Relaxed point defects in TbNiSi3 (Cmmm)

Each is one defect in a periodic cell, named by the atoms that it adds and removes. Nearby atoms may have rearranged, and its site needn't be the most stable one. Unless it was free, the lattice is the bulk crystal's, which may come from another functional.

One interstitial H atom (HNi4Si12Tb4), relaxed in r2SCAN with the lattice free:
21
Lattice="1.9645 -10.4707 0.0076 -5.8879 10.4688 3.962 -11.78 20.9427 -0.0195" pbc="T T T"
Ni -2.041 -2.303 0.038
Si -0.068 -1.184 0.001
Ni -7.931 8.161 0.017
Si -5.962 9.291 0.003
Ni -7.886 12.756 0.042
Si -0.025 -5.93 0.062
Ni -1.986 2.288 0.05
Si -5.956 4.54 0.055
Si -3.97 5.921 0.057
Si -1.934 -1.182 2.018
Tb -3.974 3.516 1.998
Tb -5.957 6.946 1.98
Si -7.822 9.289 2.003
Si -7.92 11.639 2.021
Tb -9.867 13.993 2.002
Tb -11.786 17.418 1.972
Si -13.844 22.11 2.006
H -9.86 16.24 2.282
Si -15.747 26.859 3.837
Si -9.845 11.635 3.95
Si -15.738 22.103 3.899
